Computed properties of Y5Fe2 (C2/c)

The starting structure is a guess, made by putting other elements into another crystal's structure, and relaxing or resizing it with learned potentials.

How was it computed?
r2SCAN: meta-GGA DFT (VASP), gave the structure
PBEsol: plane-wave DFT (VASP), relaxed for itself
MACE-MPA-0: machine-learned potential, relaxed for itself

Computing times, on virtual CPUs of a shared Intel Xeon server
Method | k-points | One run
r2SCAN (VASP) | 6×6×5 | not given
r2SCAN (GPAW) | 6×6×5 | 22 min on 8 CPUs
PBEsol (VASP) | 6×6×5 | not given
r2SCAN (VASP, second run) | 6×6×5 | not given
MACE-MPA-0 | n/a | under 1 s on 1 CPU
One run is the wall time to compute the 14-atom cell from scratch, at fixed geometry with those k-points, plus any analysis of its bands, orbitals and charges, which differs between methods.

The properties listed below are for a state with no moment on Fe. The density of states is a broadened average over interpolated bands, and can be 20% or more from the value at the Fermi level itself.

What does the calculation predict?
Formation energy (eV/atom): r2SCAN gives 0.215, PBEsol gives 0.009, MACE-MPA-0 gives 0.035
Volume per atom (Å³): r2SCAN gives 24.92, PBEsol gives 23.60, MACE-MPA-0 gives 25.23
Bulk modulus (GPa): MACE-MPA-0 gives 50
Density of states within 0.4 eV of E_F (states/eV per atom): r2SCAN gives 1.02, PBEsol gives 1.05

It has no band gap in r2SCAN, and the states at the Fermi level are mainly Y d and Fe d.

What is known of its stability?
At 0 K, MACE-MPA-0 finds no imaginary vibration at the zone centre. In r2SCAN it is unstable against its elements.

Where are the atoms?
Monoclinic, C2/c (No. 15), with a = 15.888 Å, b = 6.300 Å, c = 7.021 Å, β = 96.9°
Fe 8f (0.1129, 0.219, 0.576)
Y 4e (0, 0.073, 1/4), 8f (0.4059, 0.103, 0.094), 8f (0.2133, 0.079, 0.313)